Relaxed structures from a DFT study of COOH adsorbed on Si-terminated Mo3Si(110)

They can include metastable forms and reference structures, such as a clean host or a free molecule. Learned potentials proposed many of the starting structures, and made any amorphous part.

A slab (CHMo48O2Si24), relaxed in rev-vdW-DF2 with the first 32 atoms held:
76
Lattice="11.9807 0 0 -3.9936 11.2955 0 0 0 22.5" pbc="T T F"
Si 5.99 0 6
Si 9.984 1.412 6
Si 1.997 2.824 6
Si 5.99 4.236 6
Si -1.997 5.648 6
Si 1.997 7.06 6
Si 5.99 8.472 6
Si -1.997 9.884 6
Mo 0.499 0.706 6.865
Mo 3.494 0.706 6.865
Mo -0.499 3.53 6.865
Mo 8.486 3.53 6.865
Mo 4.493 6.354 6.865
Mo 7.488 6.354 6.865
Mo 0.499 9.178 6.865
Mo 3.494 9.178 6.865
Mo 7.987 0.706 7.729
Mo 5.99 2.118 7.729
Mo 3.994 3.53 7.729
Mo 1.997 4.942 7.729
Mo 0 6.354 7.729
Mo -1.997 7.766 7.729
Mo 7.987 9.178 7.729
Mo 5.99 10.589 7.729
Mo 1.498 2.118 8.594
Mo 10.483 2.118 8.594
Mo 6.489 4.942 8.594
Mo 9.485 4.942 8.594
Mo 2.496 7.766 8.594
Mo 5.491 7.766 8.594
Mo -1.498 10.589 8.594
Mo 1.498 10.589 8.594
Si 0.011 0.007 9.44
Si 3.987 1.397 9.435
Si 7.997 2.837 9.436
Si -0.006 4.227 9.439
Si 4.002 5.664 9.445
Si 7.977 7.049 9.439
Si 0.002 8.477 9.437
Si 3.987 9.872 9.437
Mo 9.425 0.62 10.32
Mo 6.552 0.793 10.317
Mo 5.434 3.445 10.315
Mo 2.559 3.613 10.308
Mo 1.432 6.294 10.325
Mo -1.45 6.433 10.301
Mo -2.534 9.083 10.326
Mo 6.548 9.261 10.319
Mo 2 0.709 11.16
Mo -0.004 2.109 11.158
Mo 9.976 3.524 11.161
Mo 7.987 4.937 11.16
Mo 5.987 6.35 11.163
Mo 3.992 7.771 11.175
Mo 2.004 9.18 11.15
Mo 0.009 10.595 11.161
Mo 0.448 4.863 12.038
Mo 4.448 2.059 12.103
Mo 7.532 2.183 12.108
Mo 3.523 5.004 12.109
Mo 8.434 7.682 12.097
Mo 4.452 10.53 12.115
Mo 7.532 10.652 12.109
Mo -0.391 7.917 12.168
Si 6.039 0.064 12.686
Si 9.938 1.347 12.692
Si 2.038 2.892 12.681
Si 5.939 4.175 12.685
Si -1.924 5.739 12.678
Si 6.044 8.533 12.69
Si -2.048 9.832 12.691
Si 2.023 7.015 12.764
C 0.258 7.799 14.238
O 1.502 7.473 14.455
H -1.304 8.291 15.128
O -0.388 8.043 15.371

A slab (CHMo48O2Si24), relaxed in rev-vdW-DF2 with the first 32 atoms held:
76
Lattice="11.9807 0 0 -3.9936 11.2955 0 0 0 22.5" pbc="T T F"
Si 5.99 0 6
Si 9.984 1.412 6
Si 1.997 2.824 6
Si 5.99 4.236 6
Si -1.997 5.648 6
Si 1.997 7.06 6
Si 5.99 8.472 6
Si -1.997 9.884 6
Mo 0.499 0.706 6.865
Mo 3.494 0.706 6.865
Mo -0.499 3.53 6.865
Mo 8.486 3.53 6.865
Mo 4.493 6.354 6.865
Mo 7.488 6.354 6.865
Mo 0.499 9.178 6.865
Mo 3.494 9.178 6.865
Mo 7.987 0.706 7.729
Mo 5.99 2.118 7.729
Mo 3.994 3.53 7.729
Mo 1.997 4.942 7.729
Mo 0 6.354 7.729
Mo -1.997 7.766 7.729
Mo 7.987 9.178 7.729
Mo 5.99 10.589 7.729
Mo 1.498 2.118 8.594
Mo 10.483 2.118 8.594
Mo 6.489 4.942 8.594
Mo 9.485 4.942 8.594
Mo 2.496 7.766 8.594
Mo 5.491 7.766 8.594
Mo -1.498 10.589 8.594
Mo 1.498 10.589 8.594
Si 0.003 0.01 9.436
Si 3.999 1.399 9.441
Si 7.995 2.83 9.43
Si -0.011 4.233 9.425
Si 4.013 5.664 9.445
Si 7.969 7.048 9.445
Si 0.005 8.474 9.418
Si 3.983 9.877 9.44
Mo 9.402 0.628 10.32
Mo 6.577 0.791 10.35
Mo 5.468 3.433 10.327
Mo 2.571 3.618 10.307
Mo 1.441 6.266 10.315
Mo -1.443 6.438 10.316
Mo -2.568 9.089 10.313
Mo 6.512 9.28 10.32
Mo 0.03 2.142 11.122
Mo 1.987 9.16 11.141
Mo -0.03 10.557 11.124
Mo 2.002 0.703 11.155
Mo 9.98 3.529 11.156
Mo 7.98 4.938 11.176
Mo 5.992 6.367 11.169
Mo 3.994 7.78 11.185
Mo 4.453 2.031 12.103
Mo 0.453 4.872 12.092
Mo 3.538 4.994 12.111
Mo 8.422 7.702 12.105
Mo -0.458 7.824 12.107
Mo 7.544 10.657 12.094
Mo 7.633 2.244 12.205
Mo 4.361 10.581 12.292
Si 10.068 1.355 12.627
Si 2.051 2.886 12.679
Si 5.929 4.172 12.704
Si -1.952 5.715 12.685
Si 1.949 6.996 12.687
Si 6.017 8.576 12.714
Si -2.045 9.811 12.685
Si 1.912 11.291 12.654
C 7.953 0.24 14.184
O 7.763 1.518 14.261
O 3.926 10.882 15.356
H 7.703 0.239 16.061

A slab (CHMo48O2Si24), relaxed in rev-vdW-DF2 with the first 32 atoms held:
76
Lattice="11.9807 0 0 -3.9936 11.2955 0 0 0 22.5" pbc="T T F"
Si 5.99 0 6
Si 9.984 1.412 6
Si 1.997 2.824 6
Si 5.99 4.236 6
Si -1.997 5.648 6
Si 1.997 7.06 6
Si 5.99 8.472 6
Si -1.997 9.884 6
Mo 0.499 0.706 6.865
Mo 3.494 0.706 6.865
Mo -0.499 3.53 6.865
Mo 8.486 3.53 6.865
Mo 4.493 6.354 6.865
Mo 7.488 6.354 6.865
Mo 0.499 9.178 6.865
Mo 3.494 9.178 6.865
Mo 7.987 0.706 7.729
Mo 5.99 2.118 7.729
Mo 3.994 3.53 7.729
Mo 1.997 4.942 7.729
Mo 0 6.354 7.729
Mo -1.997 7.766 7.729
Mo 7.987 9.178 7.729
Mo 5.99 10.589 7.729
Mo 1.498 2.118 8.594
Mo 10.483 2.118 8.594
Mo 6.489 4.942 8.594
Mo 9.485 4.942 8.594
Mo 2.496 7.766 8.594
Mo 5.491 7.766 8.594
Mo -1.498 10.589 8.594
Mo 1.498 10.589 8.594
Si 0.018 0.011 9.431
Si 3.986 1.401 9.439
Si 7.995 2.842 9.438
Si -0.007 4.228 9.436
Si 4.008 5.662 9.438
Si 7.98 7.05 9.414
Si 0.005 8.492 9.431
Si 3.989 9.874 9.436
Mo 9.425 0.623 10.315
Mo 6.547 0.793 10.316
Mo 5.432 3.447 10.324
Mo 2.559 3.614 10.316
Mo 1.439 6.269 10.315
Mo -1.455 6.436 10.31
Mo -2.565 9.08 10.349
Mo 6.553 9.245 10.31
Mo 2.001 0.715 11.172
Mo 0.003 2.136 11.156
Mo 9.984 3.535 11.154
Mo 7.991 4.952 11.176
Mo 5.999 6.361 11.176
Mo 3.998 7.768 11.154
Mo 2.013 9.186 11.157
Mo 0.007 10.596 11.172
Mo -0.406 7.841 12.035
Mo 7.528 10.702 12.035
Mo 4.448 2.055 12.113
Mo 7.53 2.185 12.107
Mo 0.457 4.887 12.113
Mo 3.543 5.005 12.107
Mo 4.456 10.531 12.113
Mo 8.398 7.641 12.231
Si 6.05 0.073 12.692
Si 9.933 1.366 12.68
Si 2.046 2.905 12.692
Si 5.945 4.171 12.694
Si -1.922 5.712 12.695
Si 1.97 6.996 12.681
Si 6.026 8.564 12.695
Si -1.996 9.886 12.685
C 8.854 8.283 14.214
O -2.377 9.344 14.393
H 7.931 6.975 15.191
O 8.485 7.759 15.379

A slab (CHMo48O2Si24), relaxed in rev-vdW-DF2 with the first 32 atoms held:
76
Lattice="11.9807 0 0 -3.9936 11.2955 0 0 0 22.5" pbc="T T F"
Si 5.99 0 6
Si 9.984 1.412 6
Si 1.997 2.824 6
Si 5.99 4.236 6
Si -1.997 5.648 6
Si 1.997 7.06 6
Si 5.99 8.472 6
Si -1.997 9.884 6
Mo 0.499 0.706 6.865
Mo 3.494 0.706 6.865
Mo -0.499 3.53 6.865
Mo 8.486 3.53 6.865
Mo 4.493 6.354 6.865
Mo 7.488 6.354 6.865
Mo 0.499 9.178 6.865
Mo 3.494 9.178 6.865
Mo 7.987 0.706 7.729
Mo 5.99 2.118 7.729
Mo 3.994 3.53 7.729
Mo 1.997 4.942 7.729
Mo 0 6.354 7.729
Mo -1.997 7.766 7.729
Mo 7.987 9.178 7.729
Mo 5.99 10.589 7.729
Mo 1.498 2.118 8.594
Mo 10.483 2.118 8.594
Mo 6.489 4.942 8.594
Mo 9.485 4.942 8.594
Mo 2.496 7.766 8.594
Mo 5.491 7.766 8.594
Mo -1.498 10.589 8.594
Mo 1.498 10.589 8.594
Si 0.01 0.012 9.434
Si 3.991 1.41 9.443
Si 7.995 2.839 9.443
Si -0.011 4.224 9.44
Si 3.994 5.653 9.442
Si 7.982 7.049 9.433
Si 0.008 8.482 9.436
Si 3.988 9.868 9.434
Mo 9.429 0.617 10.315
Mo 6.555 0.785 10.306
Mo 5.426 3.475 10.348
Mo 2.539 3.62 10.316
Mo 1.45 6.264 10.322
Mo -1.442 6.437 10.318
Mo -2.556 9.092 10.32
Mo 6.551 9.261 10.318
Mo 6.003 6.364 11.138
Mo 1.99 0.702 11.157
Mo 0.001 2.111 11.158
Mo 9.985 3.524 11.162
Mo 7.998 4.951 11.16
Mo 3.997 7.763 11.158
Mo 1.998 9.181 11.156
Mo -0.003 10.582 11.156
Mo 4.42 2.021 12.042
Mo 7.536 2.161 12.102
Mo 0.449 4.861 12.104
Mo 3.554 5.087 12.136
Mo 8.442 7.703 12.111
Mo -0.462 7.829 12.106
Mo 4.448 10.525 12.1
Mo 7.533 10.651 12.107
Si 6.034 0.065 12.68
Si 9.942 1.345 12.688
Si 2.053 2.898 12.693
Si -1.943 5.709 12.689
Si 1.927 7.015 12.685
Si 6.034 8.528 12.685
Si -2.045 9.819 12.69
Si 6.062 4.172 12.752
O 4.085 5.172 14.317
C 5.315 4.91 14.362
O 6.011 5.188 15.463
H 5.406 5.617 16.11

A slab (CHMo48O2Si24), relaxed in rev-vdW-DF2 with the first 32 atoms held:
76
Lattice="11.9807 0 0 -3.9936 11.2955 0 0 0 22.5" pbc="T T F"
Si 5.99 0 6
Si 9.984 1.412 6
Si 1.997 2.824 6
Si 5.99 4.236 6
Si -1.997 5.648 6
Si 1.997 7.06 6
Si 5.99 8.472 6
Si -1.997 9.884 6
Mo 0.499 0.706 6.865
Mo 3.494 0.706 6.865
Mo -0.499 3.53 6.865
Mo 8.486 3.53 6.865
Mo 4.493 6.354 6.865
Mo 7.488 6.354 6.865
Mo 0.499 9.178 6.865
Mo 3.494 9.178 6.865
Mo 7.987 0.706 7.729
Mo 5.99 2.118 7.729
Mo 3.994 3.53 7.729
Mo 1.997 4.942 7.729
Mo 0 6.354 7.729
Mo -1.997 7.766 7.729
Mo 7.987 9.178 7.729
Mo 5.99 10.589 7.729
Mo 1.498 2.118 8.594
Mo 10.483 2.118 8.594
Mo 6.489 4.942 8.594
Mo 9.485 4.942 8.594
Mo 2.496 7.766 8.594
Mo 5.491 7.766 8.594
Mo -1.498 10.589 8.594
Mo 1.498 10.589 8.594
Si 3.987 1.407 9.428
Si 8 2.839 9.444
Si -0.013 4.222 9.439
Si 4.004 5.654 9.427
Si 7.98 7.058 9.44
Si 0.001 8.489 9.44
Si 3.992 9.87 9.435
Si -3.985 11.293 9.446
Mo 9.448 0.609 10.318
Mo 6.552 0.793 10.313
Mo 5.437 3.446 10.318
Mo 2.557 3.611 10.315
Mo 1.435 6.26 10.308
Mo -1.464 6.448 10.313
Mo -2.58 9.097 10.349
Mo 6.558 9.254 10.335
Mo 3.978 7.743 11.132
Mo 0.041 10.617 11.142
Mo 2.006 0.715 11.158
Mo 0 2.111 11.167
Mo 9.986 3.535 11.156
Mo 7.994 4.952 11.178
Mo 5.99 6.345 11.155
Mo 2.006 9.175 11.15
Mo 4.452 2.056 12.104
Mo 7.534 2.182 12.11
Mo 0.456 4.88 12.102
Mo 3.541 5 12.103
Mo -0.416 7.825 12.066
Mo 4.439 10.512 12.091
Mo 8.377 7.676 12.217
Mo 7.587 10.737 12.2
Si 6.057 0.072 12.689
Si 9.914 1.364 12.692
Si 2.042 2.887 12.687
Si 5.946 4.173 12.689
Si -1.934 5.718 12.691
Si 1.963 6.986 12.681
Si 5.941 8.515 12.658
Si -1.865 9.876 12.683
C -3.205 9.691 13.986
O 8.567 8.344 14.44
O 7.928 10.568 14.356
H 7.689 8.336 14.888
